Relaxed surfaces of In4Mg3 (Cmmm)

Miller indices refer to the conventional cell with roughly a = 4.6 Å, b = 31.9 Å, c = 4.4 Å. A slab's termination, or an adsorbate's site, needn't be the most stable one. Unless it was free, the lattice is the bulk crystal's, which may come from another functional.

A (010) slab (8 In and 6 Mg atoms), relaxed in r2SCAN+rVV10 with the first 6 atoms held:
14
Lattice="4.3911 0 0 0 4.552 0 0 0 28.0222" pbc="T T F"
Mg 0 0 11.732
In 2.196 2.276 11.721
In 2.196 0 13.989
Mg 0 2.276 13.978
Mg 0 0 16.232
In 2.196 2.276 16.235
In 2.196 2.276 7.128
Mg 0 0 7.185
In 2.196 0 9.426
Mg 0 2.276 9.439
In 2.196 0 18.474
Mg 0 2.276 18.542
In 0 0 20.863
In 2.196 2.276 20.936

A (171) slab (32 In and 24 Mg atoms), relaxed in r2SCAN+rVV10:
56
Lattice="6.3247 0 0 1.1831 19.4462 0 0 0 22.2675" pbc="T T F"
In 2.061 6.893 7.127
In 5.233 6.945 7.061
In 3.544 3.99 7.153
Mg 3.628 9.684 7.203
In 6.813 9.748 7.18
In 5.094 12.443 7.183
Mg 1.948 12.478 7.197
In 3.39 15.204 7.198
Mg 6.56 15.207 7.218
In 1.706 17.953 7.247
Mg 2.035 1.242 7.289
In 5.184 1.286 7.254
Mg 0.404 4.093 7.272
Mg 4.876 17.943 7.274
In 2.059 5.064 9.833
In 5.193 5.101 9.766
Mg 0.51 7.895 9.775
In 3.662 7.934 9.805
In 2.017 10.678 9.805
Mg 5.2 10.674 9.813
Mg 3.514 13.406 9.832
In 6.65 13.396 9.818
In 0.502 2.148 9.851
Mg 3.678 2.246 9.906
Mg 1.832 16.133 9.857
In 4.98 16.127 9.851
In 3.316 18.866 9.889
Mg 6.492 18.873 9.884
In 5.403 3.27 12.434
Mg 3.784 6.088 12.362
In 0.635 6.186 12.417
Mg 2.153 8.907 12.384
In 5.329 8.914 12.378
Mg 6.813 11.646 12.411
In 3.665 11.653 12.417
In 1.995 14.384 12.45
Mg 5.132 14.374 12.436
Mg 0.628 0.439 12.492
In 3.8 0.399 12.463
In 2.269 3.233 12.502
Mg 3.446 17.106 12.455
In 6.629 17.101 12.462
Mg 0.733 4.241 14.996
In 2.278 7.047 15.014
Mg 5.427 7.092 14.979
In 0.615 9.826 15.02
Mg 3.769 9.837 14.993
Mg 2.085 12.573 15.049
In 5.401 1.44 15.141
In 3.918 4.344 15.115
In 5.255 12.575 15.069
In 3.552 15.337 15.085
Mg 6.697 15.301 15.07
In 1.832 18.031 15.087
Mg 5.017 18.095 15.064
In 2.229 1.389 15.206

A (151) slab (32 In and 24 Mg atoms), relaxed in r2SCAN+rVV10:
56
Lattice="6.3247 0 0 -1.8655 17.839 0 0 0 25.2617" pbc="T T F"
In 4.721 5.314 7.198
Mg 1.581 5.269 7.27
In 0.039 2.669 7.631
Mg 3.26 2.637 7.695
In 1.789 0.002 8.044
Mg 3.073 17.783 8.078
In 4.724 15.111 8.275
In 1.555 15.06 8.351
In 3.127 12.269 8.707
Mg -0.021 12.365 8.795
In 4.785 9.611 9.098
Mg 1.627 9.578 9.151
In 0.092 6.861 9.391
Mg 3.27 6.837 9.477
In 1.754 4.006 10.09
Mg 4.921 4.066 10.056
Mg 0.219 1.327 10.488
In 3.369 1.301 10.542
Mg -0.01 16.425 10.867
In 3.153 16.486 10.898
In 1.62 13.68 11.235
In 4.762 13.68 11.184
In 0.094 10.82 11.583
Mg 3.274 10.896 11.618
Mg 4.952 8.114 11.907
In 1.78 8.114 11.954
Mg 0.26 5.415 12.358
In 3.412 5.406 12.384
Mg 1.833 2.626 12.904
In 5.006 2.635 12.877
In -1.553 17.766 13.308
Mg 1.6 17.766 13.355
Mg 3.278 14.984 13.644
In 0.133 15.06 13.678
In 4.933 12.2 14.026
In 1.79 12.2 14.078
In 3.399 9.394 14.363
Mg 0.237 9.455 14.394
In 5.049 6.741 14.72
Mg 1.874 6.714 14.774
In 0.339 4.035 15.172
Mg 3.497 3.975 15.206
Mg 5.148 1.205 15.785
In 2.001 1.18 15.871
Mg -1.399 16.302 16.11
In 1.767 16.27 16.163
Mg 0.248 13.516 16.467
In 3.425 13.612 16.555
In 4.997 10.821 16.911
In 1.828 10.769 16.986
In 0.304 8.039 17.218
Mg 3.479 8.097 17.184
In 2.054 5.373 17.631
Mg 5.157 5.404 17.567
Mg 0.512 2.773 17.992
In 3.697 2.728 18.063

A (131) slab (32 In and 24 Mg atoms), relaxed in r2SCAN+rVV10:
56
Lattice="6.3247 0 0 1.4106 16.6817 0 0 0 26.866" pbc="T T F"
In 3.282 2.432 7.314
Mg 6.515 2.45 7.361
In 6.44 16.632 8.136
Mg 3.272 16.518 8.202
Mg 6.487 6.82 8.539
In 3.28 6.857 8.5
In 1.729 13.95 8.803
In 4.917 13.951 8.806
In 4.932 4.28 9.229
Mg 1.811 4.259 9.39
In 3.327 11.287 9.622
Mg 6.508 11.396 9.699
Mg 3.517 1.668 10.325
In 0.34 1.632 10.358
In 4.992 8.716 10.387
Mg 1.842 8.712 10.497
Mg 6.558 15.695 11.146
In 3.404 15.744 11.194
In 6.703 6.049 11.532
Mg 3.54 6.056 11.469
In 1.898 13.095 11.91
In 5.041 13.09 11.924
Mg 5.149 3.441 12.35
In 1.978 3.407 12.428
Mg 3.527 10.447 12.697
In 6.682 10.39 12.682
Mg 0.443 0.783 13.338
In 3.61 0.791 13.297
Mg 5.153 7.816 13.528
In 1.986 7.808 13.569
Mg 3.48 14.834 14.169
In 6.649 14.891 14.184
In 3.619 5.192 14.438
Mg 0.448 5.158 14.516
In 1.967 12.191 14.942
In 5.109 12.186 14.956
In 5.219 2.55 15.334
Mg 2.057 2.543 15.397
In 3.603 9.537 15.672
Mg 6.774 9.586 15.72
Mg 5.165 16.569 16.369
Mg 2.08 6.931 16.541
In 5.257 6.967 16.508
In 2.015 16.564 16.479
Mg 6.824 13.885 17.167
In 3.68 13.994 17.244
Mg 3.785 4.341 17.476
In 0.665 4.319 17.637
In 2.09 11.33 18.06
In 5.278 11.331 18.063
Mg 5.434 1.78 18.327
In 2.317 1.742 18.366
In 6.892 8.649 18.73
Mg 3.735 8.763 18.664
Mg 5.406 6.149 19.505
In 2.315 6.167 19.552

A (010) slab (8 In and 6 Mg atoms), relaxed in r2SCAN with the first 8 atoms held:
14
Lattice="4.4067 0 0 0 4.5783 0 0 0 28.0894" pbc="T T F"
In 2.203 2.289 5.841
In 0 0 5.92
Mg 0 2.289 8.249
In 2.203 0 8.316
Mg 0 0 10.565
In 2.203 2.289 10.562
In 2.203 0 12.818
Mg 0 2.289 12.829
Mg 0 0 15.114
In 2.203 2.289 15.096
In 2.203 0 17.413
Mg 0 2.289 17.396
Mg 0 0 19.639
In 2.203 2.289 19.722

A (010) slab with Cl added as an adsorbate (1 Cl, 16 In and 12 Mg atoms), relaxed in r2SCAN with the first 16 atoms held:
29
Lattice="4.4067 4.5783 0 -4.4067 4.5783 0 0 0 28.0894" pbc="T T F"
In -2.203 2.289 5.841
In 2.203 2.289 5.841
In 0 0 5.92
In 0 4.578 5.92
Mg 0 2.289 8.249
Mg 0 6.867 8.249
In -2.203 4.578 8.316
In 2.203 4.578 8.316
Mg 0 0 10.565
In -2.203 2.289 10.562
In 2.203 2.289 10.562
Mg 0 4.578 10.565
Mg 0 2.289 12.829
In -2.203 4.578 12.818
In 2.203 4.578 12.818
Mg 0 6.867 12.829
In 2.203 2.313 15.157
Mg -4.32 4.578 15.158
Mg -0.086 4.578 15.158
In 2.203 6.843 15.157
In 2.203 4.578 17.149
In -2.203 4.578 17.49
Mg 0 2.289 17.622
Mg 0 6.867 17.622
In 2.203 3.024 19.768
In 2.203 6.133 19.768
Mg -3.948 4.578 19.968
Mg -0.459 4.578 19.968
Cl -2.203 4.578 21.659

A (010) slab with Cl added as an adsorbate (1 Cl, 16 In and 12 Mg atoms), relaxed in r2SCAN with the first 16 atoms held:
29
Lattice="4.4067 4.5783 0 -4.4067 4.5783 0 0 0 28.0894" pbc="T T F"
In -2.203 2.289 5.841
In 2.203 2.289 5.841
In 0 0 5.92
In 0 4.578 5.92
Mg 0 2.289 8.249
Mg 0 6.867 8.249
In -2.203 4.578 8.316
In 2.203 4.578 8.316
Mg 0 0 10.565
In -2.203 2.289 10.562
In 2.203 2.289 10.562
Mg 0 4.578 10.565
Mg 0 2.289 12.829
In -2.203 4.578 12.818
In 2.203 4.578 12.818
Mg 0 6.867 12.829
In -2.176 2.347 15.158
Mg 0.119 4.578 15.161
Mg 4.347 4.578 15.189
In -2.176 6.81 15.158
In -2.142 4.578 17.375
Mg 0.047 2.331 17.504
Mg 0.047 6.826 17.504
In 2.24 4.578 17.603
Mg -4.165 4.578 19.735
In 2.177 2.39 19.789
In 2.177 6.766 19.789
Mg -0.485 4.578 20.034
Cl 1.071 4.578 21.739

A (010) slab (16 In and 12 Mg atoms), relaxed in r2SCAN with the first 16 atoms held:
28
Lattice="4.4067 4.5783 0 -4.4067 4.5783 0 0 0 28.0894" pbc="T T F"
In -2.203 2.289 5.841
In 2.203 2.289 5.841
In 0 0 5.92
In 0 4.578 5.92
Mg 0 2.289 8.249
Mg 0 6.867 8.249
In -2.203 4.578 8.316
In 2.203 4.578 8.316
Mg 0 0 10.565
In -2.203 2.289 10.562
In 2.203 2.289 10.562
Mg 0 4.578 10.565
Mg 0 2.289 12.829
In -2.203 4.578 12.818
In 2.203 4.578 12.818
Mg 0 6.867 12.829
In 2.203 2.294 15.133
In 2.203 6.863 15.133
Mg -4.402 4.578 15.168
Mg -0.005 4.578 15.168
Mg 0 2.289 17.481
In -2.203 4.578 17.516
In 2.203 4.578 17.506
Mg 0 6.867 17.481
In 2.203 2.315 19.83
Mg -4.383 4.578 19.768
Mg -0.023 4.578 19.768
In 2.203 6.842 19.83
